Relaxed structures from a DFT study of an adatom of Ti on free-standing monolayer SnS (puckered)

They can include metastable forms and reference structures, such as a clean host or a free molecule. Learned potentials proposed many of the starting structures, and made any amorphous part.

A slab (S50Sn50Ti), relaxed in HSE06:
101
Lattice="19.8228 0 0 0 22.1929 0 0 0 19" pbc="T T F"
S 17.973 2.307 6.777
Sn 19.747 4.245 6.809
Sn 15.736 22.084 6.854
Sn 19.757 22.18 6.856
Sn 3.92 4.476 7.046
Sn 15.787 17.703 7.047
Sn 19.818 17.719 6.994
Sn 3.914 22.039 6.981
Sn 11.86 0.076 7.122
Sn 7.851 4.411 7.149
Sn 0.006 9.111 7.131
Sn 0.031 13.429 7.082
Sn 4.056 13.382 7.122
Sn 11.839 17.73 7.143
Sn 3.999 17.793 7.089
Sn 7.985 17.75 7.142
Sn 7.864 22.187 7.067
Sn 3.935 8.912 7.179
Sn 7.979 13.237 7.234
Sn 15.799 13.356 7.186
S 1.977 2.66 7.266
Sn 11.738 4.481 7.258
Sn 15.785 8.836 7.263
Sn 7.931 8.88 7.316
Sn 11.887 13.236 7.277
S 17.768 20.438 7.265
S 1.974 16 7.429
S 17.79 15.99 7.438
S 1.969 20.32 7.417
S 5.9 20.317 7.407
S 13.78 20.401 7.428
S 9.778 2.61 7.454
S 5.857 2.726 7.45
S 13.893 2.941 7.453
S 1.883 7.232 7.451
S 2.052 11.715 7.506
S 17.82 11.691 7.51
S 6.019 16.049 7.508
S 13.805 15.992 7.535
S 9.915 20.539 7.468
Sn 15.739 4.778 7.605
S 5.907 7.162 7.574
Sn 11.971 8.755 7.573
S 5.969 11.552 7.611
S 9.923 15.949 7.606
S 17.895 7.399 7.682
S 9.953 11.449 7.673
S 13.876 11.544 7.73
S 9.938 7.151 7.792
S 14.132 6.874 8.051
Sn 17.706 2.103 9.23
S 15.825 0.466 9.372
S 19.682 0.52 9.425
S 19.723 4.696 9.384
S 3.851 0.42 9.478
S 15.835 18.239 9.55
S 19.762 18.23 9.502
S 7.765 0.366 9.568
S 11.933 0.578 9.633
S 3.796 4.934 9.58
S 0.065 9.643 9.649
S 4.006 13.92 9.635
S 19.818 13.87 9.604
S 3.948 18.17 9.62
S 7.967 18.321 9.648
S 7.802 4.852 9.689
S 3.904 9.362 9.706
S 7.94 13.774 9.736
S 15.848 13.882 9.694
S 11.86 18.284 9.651
Sn 1.894 2.248 9.813
S 11.649 4.566 9.792
S 7.868 9.331 9.839
S 15.978 9.51 9.791
S 11.913 13.761 9.799
Sn 17.807 20.012 9.822
Sn 13.911 2.383 9.94
Sn 1.774 6.612 9.913
Sn 1.984 19.918 9.925
Sn 5.851 2.101 9.96
Sn 9.93 2.308 10.014
S 11.899 9.389 10.026
Sn 2.07 11.278 10.043
Sn 17.954 11.422 10.044
Sn 5.985 15.615 10.034
Sn 17.849 15.646 9.981
Sn 2.013 15.652 9.964
Sn 5.955 20.044 9.953
Sn 13.848 19.988 9.952
Sn 9.906 20.09 10.004
Sn 5.831 6.607 10.07
Sn 5.895 11.074 10.136
Sn 9.894 15.516 10.122
Sn 13.863 15.599 10.068
Ti 17.471 4.723 10.204
Sn 17.569 7.552 10.231
Sn 9.838 11.075 10.221
Sn 9.866 6.413 10.267
Sn 13.753 11.244 10.255
Sn 14.805 5.885 10.423
S 17.136 4.324 12.223

A slab (S50Sn50Ti, net moment 2 μB), relaxed in HSE06:
101
Lattice="19.8228 0 0 0 22.1929 0 0 0 19" pbc="T T F"
Sn 0.329 9.084 7.767
S 18.154 7.423 7.94
Sn 19.714 0.006 8.016
Sn 4.02 4.209 8.032
Sn 15.628 9.218 7.959
S 17.504 2.122 8.058
Sn 7.99 4.341 8.134
Sn 11.937 4.298 8.121
Sn 19.076 4.79 8.135
Sn 4.061 8.911 8.054
Sn 7.921 8.904 8.084
Sn 11.768 9.017 8.117
Sn 15.835 13.332 8.069
Sn 3.996 13.44 8.138
Sn 0.05 13.468 8.064
Sn 19.781 17.797 8.133
Sn 15.735 22.172 8.069
Sn 3.88 0.066 8.156
Sn 7.82 13.525 8.202
Sn 11.726 13.542 8.219
Sn 15.821 17.788 8.204
Sn 3.863 17.901 8.224
Sn 7.993 21.946 8.22
Sn 16.014 4.418 8.281
S 2.081 7.195 8.347
S 17.899 11.689 8.33
Sn 11.91 17.693 8.311
Sn 7.826 17.84 8.309
Sn 11.906 22.035 8.282
S 2.315 2.221 8.411
S 5.978 7.144 8.44
S 6.038 2.592 8.526
S 9.879 7.191 8.494
S 13.788 7.367 8.455
S 14.08 11.373 8.501
S 2.019 11.691 8.468
S 5.925 11.692 8.537
S 9.766 11.799 8.548
S 17.834 16.03 8.507
S 1.907 20.519 8.547
S 17.767 20.456 8.506
S 13.781 2.513 8.568
S 9.932 2.613 8.559
S 13.912 15.998 8.635
S 1.942 16.078 8.572
S 6.234 20.012 8.624
S 10.152 15.674 8.682
S 5.788 16.147 8.655
S 13.76 20.219 8.705
S 9.924 20.255 8.709
Sn 18.037 7.554 10.417
S 0.02 9.451 10.361
Sn 17.682 2.062 10.544
S 0.43 4.561 10.535
S 4.013 4.882 10.53
S 16.159 9.221 10.506
S 19.726 0.559 10.565
S 7.94 4.905 10.641
S 11.876 4.983 10.611
S 3.985 9.422 10.591
S 7.885 9.394 10.607
S 11.751 9.558 10.643
S 15.943 13.757 10.611
S 19.815 13.804 10.612
S 4.257 0.086 10.697
S 7.974 0.39 10.723
S 15.767 0.393 10.665
S 3.867 13.799 10.691
S 15.887 18.183 10.742
S 19.763 18.256 10.652
S 11.827 0.329 10.792
S 15.498 4.852 10.791
Sn 17.906 11.275 10.843
S 12.154 13.479 10.756
S 7.755 13.932 10.756
S 3.821 18.364 10.765
Sn 1.904 2.292 10.908
Sn 2.107 6.621 10.852
S 8.15 17.804 10.851
S 11.898 18.062 10.874
Sn 5.993 2.065 11.049
Ti 17.895 4.827 11.026
Sn 5.977 6.63 10.953
Sn 9.887 6.668 11.004
Sn 13.753 6.814 10.976
Sn 5.958 11.137 11.038
Sn 2.14 11.253 10.966
Sn 13.697 11.32 11.024
Sn 17.848 15.567 11.024
Sn 17.79 19.993 11.037
Sn 9.928 2.126 11.084
Sn 13.787 2.182 11.08
Sn 9.764 11.216 11.053
Sn 13.933 15.41 11.13
Sn 1.924 15.57 11.076
Sn 1.846 20.065 11.07
Sn 5.798 20.097 11.135
Sn 5.811 15.63 11.165
Sn 9.745 15.65 11.197
Sn 9.918 19.77 11.233
Sn 13.843 19.846 11.2

A slab (S50Sn50Ti, charge -1, net moment 1 μB), relaxed in HSE06:
101
Lattice="19.8228 0 0 0 22.1929 0 0 0 19" pbc="T T F"
Sn 15.567 9.379 6.93
S 17.747 7.536 7.128
Sn 0.104 9.075 7.102
Sn 18.424 4.55 7.201
S 13.818 7.631 7.203
Sn 3.951 4.096 7.344
Sn 11.745 9.035 7.282
S 17.784 1.876 7.371
Sn 4.005 8.832 7.377
Sn 19.766 22.154 7.442
Sn 8.051 4.288 7.542
S 1.93 7.186 7.54
Sn 8.007 8.717 7.456
Sn 0.073 13.536 7.474
Sn 15.821 13.533 7.469
Sn 15.761 22.047 7.521
Sn 12.175 4.258 7.619
Sn 4.011 13.355 7.607
Sn 11.75 13.479 7.61
S 2.148 2.254 7.732
S 17.893 11.843 7.671
Sn 7.85 13.452 7.671
Sn 0.058 17.844 7.66
Sn 15.829 17.804 7.678
Sn 3.918 22.176 7.697
S 10.004 7.008 7.812
S 5.957 7.057 7.753
S 1.974 11.614 7.796
S 13.838 11.71 7.783
Sn 11.842 17.756 7.809
Sn 3.979 17.901 7.792
Sn 7.938 22.046 7.774
Sn 11.883 22.044 7.818
Sn 15.546 4.854 7.915
S 5.943 11.585 7.916
Sn 7.877 17.743 7.88
S 17.807 20.312 7.948
S 6.031 2.563 7.964
S 10.023 2.591 8.005
S 9.801 11.741 7.96
S 17.86 16.064 7.96
S 14.086 2.5 8.12
S 13.842 16.011 8.081
S 2.045 16.086 8.059
S 2.061 20.334 8.142
S 9.887 15.913 8.197
S 5.889 16.02 8.199
S 13.743 20.192 8.179
S 6.065 20.271 8.227
S 9.917 20.315 8.25
S 19.612 4.719 9.603
Sn 17.614 7.576 9.591
S 15.931 9.509 9.586
S 19.651 9.301 9.691
Sn 17.683 1.987 9.842
S 3.833 4.87 9.796
S 3.911 9.284 9.916
S 11.838 9.435 9.875
S 19.731 0.462 10.006
S 7.99 4.909 10.025
Sn 1.781 6.535 10.006
S 7.929 9.227 9.971
S 0.022 13.812 10.024
S 15.901 13.776 10.019
S 15.85 0.225 10.09
S 12.094 4.76 10.123
S 4.001 0.412 10.228
Sn 1.942 2.244 10.24
Sn 17.818 11.298 10.151
S 3.882 13.648 10.16
S 7.835 13.736 10.238
S 11.94 13.665 10.176
S 15.884 18.144 10.217
S 0.014 18.179 10.19
S 11.886 0.389 10.318
S 7.959 0.476 10.26
Sn 5.905 6.558 10.258
Sn 10.097 6.58 10.331
Sn 2.031 11.1 10.267
Sn 13.695 11.201 10.277
Ti 17.317 4.811 10.365
Sn 14.34 6.277 10.381
Sn 5.955 10.956 10.387
Sn 9.846 11.031 10.427
S 7.956 18.061 10.429
S 11.862 18.058 10.369
S 3.98 18.21 10.353
Sn 5.949 2.183 10.503
Sn 9.956 2.229 10.539
Sn 1.983 15.519 10.539
Sn 17.865 15.563 10.462
Sn 17.852 19.966 10.487
Sn 13.918 2.079 10.611
Sn 13.889 15.456 10.564
Sn 1.995 19.952 10.632
Sn 5.865 15.433 10.673
Sn 9.852 15.423 10.677
Sn 13.861 19.813 10.674
Sn 5.974 19.925 10.724
Sn 9.912 19.828 10.764
S 15.89 5.009 12.07

A slab (S50Sn50Ti, charge -1, net moment 1 μB), relaxed in HSE06:
101
Lattice="19.8228 0 0 0 22.1929 0 0 0 19" pbc="T T F"
S 18.112 7.683 7.683
Sn 0.372 9.182 7.732
Sn 15.603 9.282 7.931
Sn 19.748 0.015 8.071
S 17.912 2.08 8.078
Sn 19.158 4.438 8.108
Sn 4.034 8.863 8.107
Sn 0.085 13.534 8.104
Sn 3.99 4.187 8.156
Sn 7.912 8.92 8.216
Sn 15.847 13.392 8.153
Sn 4.05 13.549 8.221
Sn 19.819 17.857 8.243
Sn 15.739 22.16 8.178
Sn 11.939 4.237 8.255
Sn 7.968 4.361 8.297
S 2.033 7.163 8.331
Sn 11.773 9.035 8.287
S 17.913 11.753 8.339
Sn 7.838 13.528 8.348
Sn 11.756 13.54 8.347
Sn 15.835 17.801 8.286
Sn 3.915 22.179 8.309
Sn 11.899 0.032 8.382
Sn 11.9 17.704 8.401
Sn 3.922 17.93 8.358
Sn 7.883 17.87 8.435
Sn 7.991 21.941 8.353
S 2.316 2.172 8.542
Sn 16.239 5.246 8.519
S 5.977 7.131 8.526
S 2.084 11.825 8.485
S 9.877 7.21 8.621
S 13.802 7.38 8.581
S 14.044 11.474 8.583
S 5.929 11.713 8.631
S 17.846 16.086 8.59
S 17.778 20.46 8.6
S 13.661 2.371 8.697
S 6.023 2.613 8.675
S 9.891 2.618 8.731
S 9.797 11.785 8.677
S 13.909 16.017 8.726
S 1.966 16.129 8.668
S 2.024 20.413 8.735
S 13.816 20.395 8.735
S 10.167 15.729 8.808
S 5.864 16.159 8.789
S 6.222 20.024 8.773
S 9.895 20.25 8.791
Sn 17.857 7.41 10.126
S 0.108 9.525 10.295
S 16.196 9.267 10.44
Sn 17.781 2.066 10.56
S 0.373 4.418 10.558
S 3.936 4.921 10.626
S 3.931 9.377 10.624
S 15.843 0.467 10.739
S 19.773 0.48 10.671
S 11.871 4.981 10.738
S 7.861 9.404 10.733
S 0.008 13.842 10.653
S 15.956 13.791 10.693
S 4.267 0.073 10.847
S 7.912 4.95 10.79
Sn 1.949 6.632 10.824
S 11.779 9.568 10.804
Sn 17.986 11.224 10.837
S 3.918 13.881 10.766
S 15.881 18.224 10.809
S 19.777 18.265 10.769
S 11.742 0.233 10.913
S 7.946 0.388 10.864
S 12.161 13.504 10.885
S 7.811 13.928 10.893
S 11.957 18.18 10.936
S 3.895 18.292 10.924
Sn 1.933 2.211 11.039
S 15.448 4.578 10.971
Ti 17.856 4.869 10.965
Sn 5.909 6.66 11.045
Sn 2.043 11.215 10.967
S 8.164 17.842 10.973
Sn 9.878 6.69 11.124
Sn 13.809 6.706 11.085
Sn 5.88 11.119 11.111
Sn 13.736 11.351 11.103
Sn 17.875 15.58 11.1
Sn 17.814 20.007 11.127
Sn 5.973 2.063 11.188
Sn 9.928 2.072 11.246
Sn 13.83 2.219 11.2
Sn 9.768 11.224 11.178
Sn 13.958 15.435 11.219
Sn 1.954 15.586 11.164
Sn 13.883 19.946 11.24
Sn 1.915 20.011 11.23
Sn 5.849 15.662 11.292
Sn 9.743 15.696 11.317
Sn 9.958 19.879 11.309
Sn 5.848 20.053 11.285

A slab (S50Sn50Ti, charge -1, net moment 3 μB), relaxed in HSE06:
101
Lattice="19.8228 0 0 0 22.1929 0 0 0 19" pbc="T T F"
Sn 15.564 9.028 7.035
Sn 19.75 4.269 7.55
S 17.432 7.203 7.456
S 13.811 7.28 7.525
Sn 11.825 8.851 7.472
Sn 0.152 9.131 7.452
Sn 0.045 13.302 7.535
Sn 0.06 0.014 7.619
Sn 4.021 4.419 7.62
Sn 8.07 8.753 7.628
Sn 4.114 8.947 7.621
Sn 11.87 13.433 7.639
Sn 15.791 13.46 7.551
S 18.123 2.195 7.652
Sn 8.026 4.375 7.75
Sn 4.145 13.487 7.681
Sn 8.055 13.51 7.701
Sn 0.042 17.8 7.722
Sn 15.905 17.852 7.727
Sn 15.916 0.05 7.755
Sn 12.113 4.188 7.836
S 17.798 11.725 7.781
Sn 3.956 17.682 7.809
Sn 8.035 17.894 7.81
Sn 11.995 17.954 7.805
Sn 3.942 22.061 7.806
Sn 7.876 22.05 7.831
Sn 12.094 0.211 7.922
S 2.055 7.318 7.893
S 1.739 11.262 7.922
S 13.826 11.685 7.929
S 2.049 2.681 7.983
Sn 15.823 5.077 8.036
S 9.998 6.986 8.021
S 6.028 7.114 8.019
S 6.116 11.75 8.001
S 9.939 11.707 8.04
S 17.847 16.058 8.016
S 5.968 2.692 8.094
S 5.671 15.631 8.146
S 1.963 16 8.095
S 13.92 16.133 8.115
S 17.922 20.469 8.101
S 9.955 2.605 8.186
S 10.045 16.203 8.162
S 9.594 20.053 8.176
S 2.093 20.257 8.216
S 13.948 20.516 8.231
S 5.916 20.357 8.265
S 13.755 2.231 8.519
S 15.815 9.483 9.674
Sn 17.457 7.485 9.935
S 19.761 4.947 10.029
S 19.454 9.142 9.973
S 11.889 9.356 10.032
Sn 17.981 2.075 10.15
S 3.923 5.011 10.112
S 8.013 9.341 10.118
S 4.103 9.484 10.131
S 19.765 13.734 10.073
S 15.865 13.797 10.093
S 0.129 0.457 10.194
S 3.679 13.388 10.197
S 11.973 13.835 10.182
S 8.085 13.926 10.246
S 16.079 0.404 10.329
S 3.946 0.507 10.288
S 7.848 0.469 10.328
S 12.068 4.805 10.286
S 8.003 4.913 10.252
Sn 17.75 11.208 10.28
S 7.629 17.79 10.338
S 0.021 18.142 10.259
S 15.95 18.264 10.26
Sn 1.885 6.743 10.393
Sn 13.763 11.102 10.422
Sn 2.121 11.232 10.448
S 3.955 18.058 10.368
S 12.004 18.351 10.355
S 11.509 22.19 10.393
Sn 2.024 2.32 10.523
Sn 6.008 6.652 10.539
Sn 9.971 11.07 10.526
Sn 6.11 11.159 10.499
Sn 17.845 15.525 10.514
Sn 5.913 2.245 10.615
Ti 17.299 4.792 10.59
Sn 10.137 6.585 10.558
Sn 1.944 15.367 10.583
Sn 13.935 15.548 10.599
Sn 17.942 19.98 10.627
Sn 9.883 2.097 10.699
Sn 6.081 15.608 10.659
Sn 10.041 15.62 10.663
Sn 2.015 19.839 10.699
Sn 14 20.023 10.729
Sn 9.987 20.062 10.699
Sn 14.415 6.118 10.773
Sn 5.918 19.753 10.763
Sn 14.046 2.005 11.107
S 15.44 4.042 11.965

A slab (S50Sn50Ti, net moment 2 μB), relaxed in HSE06:
101
Lattice="19.8228 0 0 0 22.1929 0 0 0 19" pbc="T T F"
Sn 15.62 9.217 6.86
Sn 0.141 9.158 7.047
Sn 18.469 4.576 7.102
S 17.797 7.583 7.069
S 13.941 7.329 7.202
Sn 19.775 0.019 7.327
S 17.784 1.983 7.273
Sn 3.922 4.14 7.257
Sn 4.014 8.888 7.313
Sn 11.856 8.87 7.278
Sn 0.057 13.53 7.345
Sn 15.808 13.488 7.326
Sn 7.987 8.761 7.394
Sn 15.762 22.055 7.358
Sn 7.967 4.346 7.458
S 1.939 7.239 7.478
Sn 4.034 13.356 7.478
Sn 7.907 13.39 7.527
Sn 11.792 13.398 7.454
Sn 0.049 17.834 7.492
Sn 15.817 17.781 7.487
Sn 3.91 0.007 7.561
S 2.113 2.306 7.637
Sn 11.96 4.424 7.551
S 17.886 11.806 7.559
Sn 11.837 17.73 7.611
Sn 3.987 17.89 7.641
Sn 7.917 22.08 7.624
Sn 11.868 22.053 7.601
S 5.945 7.1 7.705
S 1.978 11.629 7.716
S 13.841 11.664 7.696
Sn 7.893 17.726 7.706
S 9.987 7.026 7.797
S 5.962 11.581 7.824
S 9.849 11.641 7.825
S 17.851 16.056 7.799
S 17.783 20.366 7.769
S 5.997 2.592 7.868
S 9.969 2.665 7.898
S 14.088 2.82 7.878
S 13.839 15.994 7.9
S 2.037 16.081 7.905
S 9.885 15.918 8.027
S 5.9 15.998 8.035
S 13.747 20.233 7.976
S 2.034 20.37 7.984
Sn 15.563 4.973 8.059
S 6.043 20.308 8.066
S 9.922 20.351 8.066
S 19.584 4.767 9.495
S 15.927 9.494 9.504
Sn 17.689 7.626 9.552
S 19.633 9.313 9.65
Sn 17.672 2.034 9.744
S 3.818 4.896 9.724
S 11.902 9.368 9.832
S 15.803 0.312 9.908
S 19.689 0.493 9.904
Sn 1.797 6.585 9.936
S 7.937 9.248 9.912
S 3.923 9.355 9.86
S 0.003 13.83 9.894
S 15.893 13.781 9.873
S 7.947 4.925 9.961
S 3.879 13.657 10.04
S 11.94 13.67 10.02
S 15.863 18.157 10.025
S 19.807 18.203 10.02
S 3.977 0.422 10.101
S 7.959 0.484 10.12
S 11.942 0.504 10.083
Sn 1.942 2.256 10.147
S 12.038 4.829 10.089
Sn 17.802 11.339 10.055
S 7.88 13.724 10.09
Sn 5.88 6.586 10.212
Sn 2.121 11.245 10.209
Sn 13.728 11.195 10.198
S 11.871 18.069 10.168
S 3.974 18.215 10.197
Sn 10.028 6.605 10.335
Sn 5.988 11 10.318
Sn 9.897 11.013 10.316
Sn 17.842 15.587 10.312
S 7.962 18.091 10.254
Sn 17.825 19.979 10.313
Sn 5.939 2.179 10.408
Sn 13.916 2.209 10.383
Sn 9.944 2.252 10.43
Ti 17.314 4.869 10.36
Sn 1.967 15.549 10.394
Sn 13.882 15.472 10.398
Sn 14.325 6.319 10.545
Sn 5.918 15.44 10.516
Sn 9.893 15.426 10.518
Sn 13.852 19.834 10.481
Sn 1.989 19.963 10.476
Sn 9.922 19.835 10.584
Sn 5.972 19.944 10.567
S 15.978 5.117 12.14

A slab (S50Sn50Ti, charge -2, net moment 2 μB), relaxed in HSE06:
101
Lattice="19.8228 0 0 0 22.1929 0 0 0 19" pbc="T T F"
Sn 19.801 0.029 7.208
Sn 3.986 17.715 7.183
Sn 7.955 17.691 7.221
Sn 19.815 17.707 7.181
Sn 3.958 22.065 7.156
Sn 7.899 -0.001 7.261
Sn 15.77 0.088 7.339
S 17.992 2.432 7.334
Sn 11.883 17.743 7.309
Sn 15.829 17.734 7.271
Sn 11.861 0.084 7.391
Sn 4.014 13.209 7.415
Sn 19.813 13.257 7.422
Sn 0.008 4.374 7.505
Sn 8.01 13.158 7.513
Sn 15.815 13.233 7.515
S 2.03 20.317 7.501
S 5.943 20.353 7.51
Sn 3.983 4.531 7.588
Sn 11.916 13.187 7.557
S 1.968 15.986 7.587
S 5.996 15.952 7.61
S 9.904 20.488 7.592
S 17.777 20.53 7.555
S 2.031 2.728 7.723
Sn 7.981 4.477 7.678
S 9.939 15.984 7.718
S 13.856 16.014 7.725
S 17.811 15.995 7.652
S 13.826 20.48 7.674
S 5.939 2.781 7.824
Sn 3.946 8.869 7.783
S 9.897 2.7 7.905
Sn 16.075 4.493 7.931
Sn 8.073 8.8 7.912
S 1.999 11.541 7.903
Sn 12.03 4.499 7.976
Sn 15.77 8.346 8.027
Sn 19.63 8.727 7.954
S 5.991 11.477 7.973
S 17.833 11.596 7.966
S 9.975 11.443 8.072
S 13.869 11.536 8.115
S 14.031 2.819 8.228
S 1.905 7.157 8.169
S 5.968 7.161 8.182
Sn 12.209 8.502 8.278
S 10.027 7.048 8.496
S 17.769 7.105 9.068
S 14.081 6.738 9.153
S 0.036 0.341 9.734
S 3.941 0.32 9.665
S 3.978 18.172 9.678
S 7.931 18.255 9.703
S 19.809 18.26 9.664
S 7.81 0.29 9.765
Sn 17.712 2.263 9.842
S 11.87 18.293 9.806
S 15.866 18.282 9.759
S 11.804 0.344 9.905
S 15.895 0.42 9.886
S 0.019 13.92 9.884
S 3.983 13.914 9.86
S 7.946 13.866 9.955
S 11.894 13.914 10.012
S 15.865 13.945 9.974
Sn 1.996 19.985 10.027
S 19.814 4.57 10.069
S 3.895 4.845 10.141
Sn 2.013 15.685 10.135
Sn 5.949 19.981 10.057
Sn 9.889 20.079 10.133
Sn 17.856 20.056 10.081
Sn 1.939 2.06 10.217
S 7.826 4.757 10.242
Sn 5.967 15.667 10.153
Sn 17.866 15.69 10.196
Sn 13.857 20.01 10.176
Sn 5.898 1.997 10.265
S 3.958 9.443 10.263
S 0.053 9.609 10.314
S 15.894 9.648 10.301
Sn 9.894 15.647 10.257
Sn 13.874 15.678 10.266
Sn 9.936 2.153 10.407
S 7.935 9.425 10.376
S 11.694 4.403 10.491
Sn 5.953 11.17 10.528
Sn 2.047 11.297 10.466
Sn 17.889 11.374 10.525
Ti 17.344 5.079 10.573
Sn 1.775 6.412 10.607
Sn 5.88 6.524 10.642
S 11.943 9.496 10.594
Sn 9.92 11.189 10.629
Sn 13.899 2.121 10.679
Sn 13.863 11.32 10.677
Sn 9.916 6.238 10.925
Sn 14.681 6.539 11.734
Sn 17.471 7.709 11.724
S 15.622 4.188 11.844

A slab (S50Sn50Ti, charge -2, net moment 2 μB), relaxed in HSE06:
101
Lattice="19.8228 0 0 0 22.1929 0 0 0 19" pbc="T T F"
Sn 15.619 9.374 7.04
S 17.76 7.57 7.325
Sn 0.117 9.108 7.252
Sn 4.009 4.141 7.431
Sn 18.557 4.568 7.369
S 13.876 7.622 7.382
Sn 4.02 8.834 7.45
Sn 11.814 9.051 7.402
S 17.879 1.912 7.497
Sn 8.041 8.757 7.536
Sn 0.115 13.538 7.538
Sn 19.786 22.154 7.498
Sn 4.042 13.414 7.632
Sn 15.868 13.558 7.573
Sn 3.964 0.014 7.73
Sn 8.143 4.32 7.671
S 1.945 7.207 7.65
Sn 7.897 13.484 7.706
Sn 11.808 13.516 7.686
Sn 0.074 17.878 7.714
Sn 15.748 0.021 7.763
S 2.217 2.281 7.792
Sn 12.276 4.259 7.816
S 6.005 7.08 7.828
S 17.92 11.859 7.775
Sn 4.011 17.91 7.783
Sn 15.869 17.87 7.777
Sn 7.961 22.053 7.797
S 10.041 7.066 7.924
S 2.029 11.67 7.865
S 13.887 11.747 7.891
Sn 7.921 17.773 7.861
Sn 11.9 17.812 7.883
Sn 11.903 22.053 7.927
S 6.096 2.612 8.032
Sn 15.646 4.959 8.049
S 5.98 11.645 7.951
S 9.857 11.774 8.017
S 17.894 16.107 8.036
S 2.048 16.124 8.08
S 17.793 20.4 8.069
S 10.103 2.61 8.154
S 5.931 16.04 8.175
S 9.963 15.966 8.224
S 13.891 16.064 8.166
S 2.132 20.347 8.165
S 6.099 20.276 8.236
S 9.914 20.295 8.214
S 13.819 20.248 8.287
S 14.168 2.591 8.533
S 19.748 4.693 9.723
S 15.956 9.554 9.678
Sn 17.426 7.476 9.772
S 19.765 9.403 9.806
S 3.888 4.894 9.882
Sn 17.857 2.002 9.987
S 3.955 9.313 9.968
S 7.944 9.303 10.037
S 11.872 9.486 9.984
S 0.045 0.42 10.062
S 8.032 4.955 10.138
Sn 1.795 6.538 10.118
S 0.066 13.839 10.08
S 15.937 13.835 10.116
S 11.978 13.718 10.245
S 3.952 13.76 10.168
S 0.066 18.228 10.236
S 15.956 0.319 10.349
S 4.069 0.422 10.26
S 7.969 0.453 10.295
Sn 2.019 2.255 10.3
S 12.116 4.9 10.268
Sn 5.939 6.592 10.334
Sn 2.008 11.079 10.34
Sn 17.903 11.286 10.251
S 7.887 13.801 10.26
S 4.025 18.195 10.342
S 15.936 18.184 10.314
S 11.778 0.174 10.417
Ti 17.393 4.781 10.445
Sn 10.116 6.662 10.449
Sn 5.95 11.021 10.422
Sn 13.736 11.247 10.382
S 7.983 18.053 10.393
S 11.894 18.152 10.438
Sn 9.868 11.096 10.488
Sn 17.919 15.595 10.532
Sn 5.997 2.193 10.557
Sn 13.929 15.505 10.641
Sn 2.035 15.555 10.568
Sn 17.903 19.996 10.592
Sn 10.02 2.102 10.66
Sn 5.92 15.533 10.668
Sn 9.875 15.5 10.705
Sn 6.042 19.88 10.731
Sn 2.066 19.973 10.652
Sn 14.45 6.193 10.765
Sn 13.899 19.873 10.777
Sn 9.963 19.968 10.76
Sn 14.054 2.138 11.033
S 15.604 4.239 11.96

A slab (S50Sn50Ti, charge -1, net moment 1 μB), relaxed in HSE06:
101
Lattice="19.8228 0 0 0 22.1929 0 0 0 19" pbc="T T F"
Sn 0.003 17.677 7.32
Sn 3.988 17.697 7.318
Sn 7.957 17.694 7.348
Sn 3.943 22.075 7.31
Sn 19.814 22.158 7.338
Sn 15.786 0.019 7.439
Sn 11.883 17.725 7.423
Sn 15.836 17.712 7.396
Sn 7.892 22.17 7.374
Sn 11.86 0.023 7.467
S 17.929 2.449 7.454
Sn 4.031 13.208 7.481
Sn 0.028 13.281 7.492
Sn 19.791 4.399 7.613
Sn 3.972 4.513 7.628
Sn 7.996 13.165 7.568
Sn 11.915 13.179 7.621
Sn 15.826 13.259 7.604
Sn 7.968 4.42 7.694
S 1.982 15.953 7.726
S 5.982 15.961 7.732
S 1.987 20.339 7.686
S 5.91 20.347 7.656
S 9.889 20.448 7.708
S 17.808 20.465 7.704
S 1.977 2.746 7.832
Sn 16.011 4.44 7.805
Sn 3.981 8.865 7.775
S 9.934 15.964 7.827
S 13.859 15.992 7.84
S 17.821 15.964 7.779
S 13.838 20.426 7.792
S 9.884 2.628 7.948
S 5.912 2.745 7.901
Sn 12.002 4.415 7.942
Sn 8.072 8.77 7.886
Sn 15.774 8.436 8
Sn 19.693 8.82 7.983
S 2.015 11.531 7.958
S 5.995 11.46 8.019
S 17.857 11.616 8.021
S 1.913 7.167 8.147
S 9.959 11.45 8.108
S 5.978 7.123 8.167
Sn 12.134 8.571 8.204
S 13.885 11.518 8.181
S 14.031 2.749 8.257
S 10.032 7.021 8.448
S 14.035 6.82 9.004
S 17.776 7.163 9.073
S 3.916 0.348 9.822
S -0.002 18.2 9.818
S 3.963 18.16 9.827
S 7.923 18.236 9.84
S 7.805 0.29 9.883
S 0.001 0.392 9.881
S 4.005 13.87 9.946
S 15.867 18.234 9.898
S 11.866 18.259 9.928
S 11.804 0.313 9.98
S 15.91 0.366 9.991
Sn 17.777 2.137 9.951
S 7.938 13.834 10.03
S 0.03 13.87 9.982
S 11.898 13.86 10.096
S 15.867 13.906 10.08
S 19.781 4.657 10.2
S 3.891 4.871 10.177
Sn 2.002 19.92 10.205
Sn 5.953 19.971 10.2
Sn 17.855 19.985 10.232
Sn 1.955 2.109 10.334
S 7.849 4.747 10.252
S 3.975 9.382 10.272
S 15.898 9.706 10.292
Sn 2.039 15.632 10.269
Sn 5.975 15.624 10.275
Sn 17.875 15.653 10.321
Sn 13.852 19.974 10.301
Sn 9.892 20.055 10.254
Sn 5.907 2.021 10.366
Ti 17.305 5.058 10.385
S 7.937 9.36 10.365
S 0.085 9.62 10.368
Sn 9.887 15.605 10.362
Sn 13.87 15.644 10.378
Sn 9.939 2.137 10.465
S 11.727 4.41 10.463
Sn 2.102 11.275 10.523
Sn 1.847 6.513 10.607
Sn 5.918 6.536 10.648
S 11.908 9.475 10.575
Sn 5.966 11.108 10.57
Sn 17.955 11.438 10.572
Sn 13.888 2.093 10.723
Sn 9.877 11.151 10.666
Sn 13.768 11.337 10.732
Sn 9.946 6.244 10.896
Sn 14.526 6.487 11.574
Sn 17.21 7.846 11.591
S 15.612 4.209 11.69
